Relaxed structures: Ag3Sn with Pt on 2 of 18 Ag sites and Ga on 1 of 6 Sn sites

The cell and atoms relaxed within their starting symmetry. The learned potential PET-MAD chose the sites of any additives.

The crystal (Ag16GaPt2Sn5), relaxed in r2SCAN:
24
Lattice="7.0392 0.0037 -0.0194 3.2385 6.8869 -0.0275 0.5453 1.5431 9.0643" pbc="T T T"
Ag 4.515 5.014 0.254
Ag 2.288 3.156 0.435
Sn 6.426 2.84 0.987
Ag 4.123 0.99 1.289
Ag 1.317 0.666 1.732
Sn 9.292 5.692 1.949
Ag 6.396 5.395 2.511
Ag 4.161 3.516 2.763
Ag 8.374 3.245 3.289
Ag 6.128 1.338 3.531
Sn 3.124 1.138 4.207
Ag 4.156 6.094 4.203
Ag 8.251 5.774 4.733
Sn 6.134 3.696 5.186
Ag 3.186 3.849 5.608
Pt 0.974 1.72 5.835
Pt 4.956 1.443 6.245
Ag 5.916 6.312 6.558
Ga 2.949 6.536 6.689
Ag 7.999 4.375 7.293
Sn 2.821 2.066 7.898
Ag 5.068 3.953 7.878
Ag 6.91 1.778 8.472
Ag 7.935 6.846 8.718
